Relaxed structures from a DFT study of the ligand transfer F* + SiBr4 → Br* + SiFBr3, which hands Br to a top Hf atom (originally bonded to 5 F and 1 O) on amorphous HfO2 with 6.7 F per nm²

They can include metastable forms and reference structures, such as a clean host or a free molecule. Learned potentials proposed many of the starting structures, and made any amorphous part.

A slab (Br4F8H6Hf28O55Si), relaxed in r2SCAN+rVV10 with the first 49 atoms held:
102
Lattice="11.0452 0 0 -0.3012 10.8186 0 0 0 30" pbc="T T F"
H 3.936 6.808 6
O 4.147 7.473 6.655
H 0.503 1.544 7.021
H 2.618 3.776 7.005
O 1.034 0.885 7.479
O 1.971 3.436 7.627
H 6.892 8.544 7.691
O 1.544 9.102 7.87
O 9.528 8.735 8.066
Hf 3.057 7.979 8.209
H 4.377 10.627 8.22
O 2.018 6.307 8.3
O 4.565 9.685 8.312
O 6.901 8.257 8.61
Hf -0.088 9.996 8.559
O 10.165 4.413 8.75
Hf 2.333 1.742 8.914
O 4.261 1.958 8.916
Hf 1.026 4.792 8.981
H 6.879 6.044 8.958
O 9.872 0.572 9.287
O 6.962 5.309 9.578
O 7.571 2.533 9.751
Hf 8.725 8.243 9.782
O 1.72 0.124 9.932
Hf 5.617 9.168 10.042
O 1.548 3.061 10.13
Hf 8.717 4.309 10.109
O 3.958 7.954 10.117
Hf 5.618 2.347 10.356
O 9.403 6.454 10.389
O 10.53 9.066 10.431
O 5.564 0.263 10.567
Hf 8.797 1.012 10.78
O 7.66 9.826 10.836
O 0.983 5.385 10.872
O 5.046 4.194 10.951
O 6.887 7.56 10.973
O 9.74 2.813 11.216
Hf 6.206 5.764 11.69
O 1.466 8.172 11.661
Hf 0.733 10.249 11.7
Hf -0.152 6.857 11.828
Hf 0.517 3.438 11.92
O 7.726 4.499 11.956
O 4.279 2.079 12.061
O 6.846 1.814 12.203
Hf 3.387 7.977 12.179
O 5.192 9.052 12.168
O 9.953 0.184 12.261
O 0.979 1.5 12.356
O 4.183 6.146 12.364
Hf 5.163 0.321 12.649
O 10.297 5.041 12.614
O 2.769 10.191 12.575
Hf 7.39 8.707 12.744
Hf 4.037 3.958 12.818
O 9.407 8.12 12.82
O 2.048 4.095 13.191
O 6.871 6.835 13.386
O 6.707 10.459 13.521
Hf 7.389 3.18 13.608
O 5.777 4.399 13.655
O 0.414 9.897 13.732
O 0.404 6.852 13.933
Hf 10.737 1.064 13.995
O 2.97 8.094 14.236
O 8.803 1.781 14.311
O -0.043 3.145 14.26
O 4.422 0.144 14.539
O 3.796 2.733 14.546
Hf 10.303 5.127 14.599
O 8.313 4.73 14.768
Hf 10.127 8.615 14.772
Hf 2.224 10.112 14.753
O 7.869 8.664 14.924
O 1.529 1.184 15.039
O 6.422 1.906 15.008
Hf 1.923 3.301 15.13
Hf 7.8 0.235 15.193
Hf 7.5 6.605 15.244
O 3.307 5.184 15.368
Hf 1.902 6.858 15.402
O 9.522 10.515 15.35
O 9.491 6.819 15.625
F 5.473 7.128 15.726
Hf 4.642 1.601 15.925
O 0.85 5.023 15.851
O 0.948 8.61 15.869
F 3.332 0.003 16.633
F 6.019 10.808 16.593
F 5.251 3.587 16.682
Hf 4.638 5.525 16.757
F 2.894 2.653 16.88
F 6.79 5.633 16.952
F 3.174 7.067 17.056
Br 8.514 2.018 17.736
F 4.252 5.264 18.6
Br 5.156 1.509 19.062
Si 7.304 1.035 19.322
Br 7.369 9.699 19.296
Br 7.926 1.874 21.24

A slab (Br4F8H6Hf28O55Si), relaxed in r2SCAN+rVV10 with the first 49 atoms held:
102
Lattice="11.0452 0 0 -0.3012 10.8186 0 0 0 30" pbc="T T F"
H 3.936 6.808 6
O 4.147 7.473 6.655
H 0.503 1.544 7.021
H 2.618 3.776 7.005
O 1.034 0.885 7.479
O 1.971 3.436 7.627
H 6.892 8.544 7.691
O 1.544 9.102 7.87
O 9.528 8.735 8.066
Hf 3.057 7.979 8.209
H 4.377 10.627 8.22
O 2.018 6.307 8.3
O 4.565 9.685 8.312
O 6.901 8.257 8.61
Hf -0.088 9.996 8.559
O 10.165 4.413 8.75
Hf 2.333 1.742 8.914
O 4.261 1.958 8.916
Hf 1.026 4.792 8.981
H 6.879 6.044 8.958
O 9.872 0.572 9.287
O 6.962 5.309 9.578
O 7.571 2.533 9.751
Hf 8.725 8.243 9.782
O 1.72 0.124 9.932
Hf 5.617 9.168 10.042
O 1.548 3.061 10.13
Hf 8.717 4.309 10.109
O 3.958 7.954 10.117
Hf 5.618 2.347 10.356
O 9.403 6.454 10.389
O 10.53 9.066 10.431
O 5.564 0.263 10.567
Hf 8.797 1.012 10.78
O 7.66 9.826 10.836
O 0.983 5.385 10.872
O 5.046 4.194 10.951
O 6.887 7.56 10.973
O 9.74 2.813 11.216
Hf 6.206 5.764 11.69
O 1.466 8.172 11.661
Hf 0.733 10.249 11.7
Hf -0.152 6.857 11.828
Hf 0.517 3.438 11.92
O 7.726 4.499 11.956
O 4.279 2.079 12.061
O 6.846 1.814 12.203
Hf 3.387 7.977 12.179
O 5.192 9.052 12.168
O 9.951 0.184 12.266
O 0.98 1.498 12.353
O 4.182 6.146 12.361
O 10.297 5.042 12.613
O 2.776 10.197 12.584
Hf 5.155 0.32 12.651
Hf 7.391 8.705 12.739
Hf 4.039 3.958 12.817
O 9.407 8.12 12.817
O 2.054 4.097 13.187
O 6.866 6.837 13.386
O 6.703 10.458 13.505
Hf 7.388 3.177 13.612
O 5.778 4.399 13.656
O 0.417 9.896 13.73
O 0.4 6.855 13.932
Hf 10.741 1.066 13.997
O 2.97 8.094 14.233
O 8.807 1.784 14.323
O -0.04 3.147 14.251
O 4.45 0.137 14.558
O 3.803 2.737 14.555
Hf 10.297 5.129 14.598
Hf 2.232 10.113 14.75
O 8.307 4.738 14.762
Hf 10.129 8.615 14.77
O 7.867 8.672 14.916
O 1.537 1.181 15.032
O 6.423 1.91 15.019
Hf 1.92 3.305 15.129
Hf 7.806 0.218 15.17
Hf 7.491 6.606 15.244
O 3.311 5.187 15.378
Hf 1.902 6.857 15.4
O 9.528 10.517 15.357
O 9.484 6.823 15.621
F 5.466 7.13 15.728
O 0.847 5.027 15.844
Hf 4.645 1.616 15.94
O 0.949 8.611 15.868
F 3.04 10.809 16.624
F 6.5 0.07 16.693
F 5.23 3.575 16.745
Hf 4.628 5.532 16.779
F 2.859 2.666 16.87
F 6.776 5.627 16.948
F 3.159 7.075 17.057
F 4.209 5.274 18.613
Br 5.541 8.745 18.956
Br 4.865 1.439 19.065
Br 2.082 9.63 19.415
Si 4.142 10.193 19.823
Br 4.487 10.301 21.985

A slab (Br4F8H6Hf28O55Si), relaxed in r2SCAN+rVV10 with the first 49 atoms held:
102
Lattice="11.0452 0 0 -0.3012 10.8186 0 0 0 30" pbc="T T F"
H 3.936 6.808 6
O 4.147 7.473 6.655
H 0.503 1.544 7.021
H 2.618 3.776 7.005
O 1.034 0.885 7.479
O 1.971 3.436 7.627
H 6.892 8.544 7.691
O 1.544 9.102 7.87
O 9.528 8.735 8.066
Hf 3.057 7.979 8.209
H 4.377 10.627 8.22
O 2.018 6.307 8.3
O 4.565 9.685 8.312
O 6.901 8.257 8.61
Hf -0.088 9.996 8.559
O 10.165 4.413 8.75
Hf 2.333 1.742 8.914
O 4.261 1.958 8.916
Hf 1.026 4.792 8.981
H 6.879 6.044 8.958
O 9.872 0.572 9.287
O 6.962 5.309 9.578
O 7.571 2.533 9.751
Hf 8.725 8.243 9.782
O 1.72 0.124 9.932
Hf 5.617 9.168 10.042
O 1.548 3.061 10.13
Hf 8.717 4.309 10.109
O 3.958 7.954 10.117
Hf 5.618 2.347 10.356
O 9.403 6.454 10.389
O 10.53 9.066 10.431
O 5.564 0.263 10.567
Hf 8.797 1.012 10.78
O 7.66 9.826 10.836
O 0.983 5.385 10.872
O 5.046 4.194 10.951
O 6.887 7.56 10.973
O 9.74 2.813 11.216
Hf 6.206 5.764 11.69
O 1.466 8.172 11.661
Hf 0.733 10.249 11.7
Hf -0.152 6.857 11.828
Hf 0.517 3.438 11.92
O 7.726 4.499 11.956
O 4.279 2.079 12.061
O 6.846 1.814 12.203
Hf 3.387 7.977 12.179
O 5.192 9.052 12.168
O 9.953 0.18 12.261
O 0.979 1.495 12.352
O 4.18 6.145 12.359
O 10.3 5.043 12.616
O 2.77 10.193 12.586
Hf 5.161 0.323 12.651
Hf 7.388 8.707 12.748
Hf 4.037 3.96 12.816
O 9.404 8.119 12.823
O 2.052 4.093 13.189
O 6.854 6.842 13.389
O 6.702 10.458 13.529
Hf 7.39 3.184 13.602
O 5.776 4.401 13.655
O 0.413 9.892 13.734
O 0.404 6.852 13.936
Hf 10.737 1.058 13.992
O -0.039 3.139 14.242
O 2.977 8.088 14.235
O 8.8 1.774 14.307
O 3.799 2.725 14.541
O 4.444 0.118 14.552
Hf 10.303 5.123 14.604
O 8.31 4.744 14.735
Hf 10.123 8.612 14.773
Hf 2.226 10.107 14.758
O 7.861 8.662 14.927
O 1.535 1.173 15.031
O 6.413 1.916 14.982
Hf 1.919 3.294 15.129
Hf 7.787 0.248 15.194
Hf 7.493 6.598 15.242
O 3.326 5.162 15.373
Hf 1.912 6.851 15.402
O 9.51 10.517 15.353
O 9.487 6.818 15.619
O 0.864 5.021 15.84
F 5.483 7.117 15.78
Hf 4.639 1.604 15.917
O 0.957 8.605 15.868
F 3.356 0.018 16.644
F 6.406 0.173 16.72
F 5.226 3.509 16.788
Hf 4.641 5.487 16.778
F 2.878 2.64 16.87
F 6.786 5.541 16.906
F 3.177 7.042 17.057
Br 9.426 2.632 17.324
F 4.227 5.26 18.617
Br 9.82 5.777 18.945
Si 9.15 3.715 19.25
Br 7.037 3.658 19.79
Br 10.377 2.743 20.775

A slab (BrF7H6Hf28O55), relaxed in r2SCAN+rVV10 with the first 49 atoms held:
97
Lattice="11.0452 0 0 -0.3012 10.8186 0 0 0 30" pbc="T T F"
H 3.936 6.808 6
O 4.147 7.473 6.655
H 0.503 1.544 7.021
H 2.618 3.776 7.005
O 1.034 0.885 7.479
O 1.971 3.436 7.627
H 6.892 8.544 7.691
O 1.544 9.102 7.87
O 9.528 8.735 8.066
Hf 3.057 7.979 8.209
H 4.377 10.627 8.22
O 2.018 6.307 8.3
O 4.565 9.685 8.312
O 6.901 8.257 8.61
Hf -0.088 9.996 8.559
O 10.165 4.413 8.75
Hf 2.333 1.742 8.914
O 4.261 1.958 8.916
Hf 1.026 4.792 8.981
H 6.879 6.044 8.958
O 9.872 0.572 9.287
O 6.962 5.309 9.578
O 7.571 2.533 9.751
Hf 8.725 8.243 9.782
O 1.72 0.124 9.932
Hf 5.617 9.168 10.042
O 1.548 3.061 10.13
Hf 8.717 4.309 10.109
O 3.958 7.954 10.117
Hf 5.618 2.347 10.356
O 9.403 6.454 10.389
O 10.53 9.066 10.431
O 5.564 0.263 10.567
Hf 8.797 1.012 10.78
O 7.66 9.826 10.836
O 0.983 5.385 10.872
O 5.046 4.194 10.951
O 6.887 7.56 10.973
O 9.74 2.813 11.216
Hf 6.206 5.764 11.69
O 1.466 8.172 11.661
Hf 0.733 10.249 11.7
Hf -0.152 6.857 11.828
Hf 0.517 3.438 11.92
O 7.726 4.499 11.956
O 4.279 2.079 12.061
O 6.846 1.814 12.203
Hf 3.387 7.977 12.179
O 5.192 9.052 12.168
O 9.944 0.187 12.269
O 0.975 1.497 12.355
O 4.179 6.145 12.361
O 10.298 5.041 12.612
O 2.767 10.194 12.583
Hf 5.16 0.323 12.65
Hf 7.388 8.703 12.746
Hf 4.036 3.959 12.812
O 9.403 8.12 12.822
O 2.05 4.1 13.195
O 6.859 6.836 13.389
O 6.703 10.458 13.518
Hf 7.389 3.181 13.607
O 5.776 4.398 13.649
O 0.409 9.894 13.733
O 0.402 6.855 13.934
Hf 10.731 1.061 14
O 2.973 8.088 14.233
O 8.797 1.779 14.341
O -0.044 3.142 14.255
O 4.441 0.12 14.55
O 3.794 2.729 14.537
Hf 10.304 5.129 14.598
O 8.314 4.734 14.751
Hf 10.12 8.613 14.775
Hf 2.224 10.108 14.758
O 7.853 8.662 14.925
O 1.531 1.176 15.032
O 6.405 1.911 14.977
Hf 1.918 3.294 15.132
Hf 7.781 0.234 15.188
Hf 7.488 6.593 15.245
O 3.33 5.168 15.408
Hf 1.91 6.857 15.406
O 9.507 10.513 15.357
O 9.482 6.818 15.62
O 0.86 5.024 15.839
F 5.47 7.108 15.766
Hf 4.633 1.608 15.915
O 0.954 8.608 15.865
F 3.352 0.014 16.638
F 6.42 0.175 16.723
F 5.219 3.535 16.76
Hf 4.634 5.505 16.805
F 2.88 2.625 16.863
F 6.774 5.554 16.91
F 3.189 7.085 17.037
Br 4.137 5.215 19.245
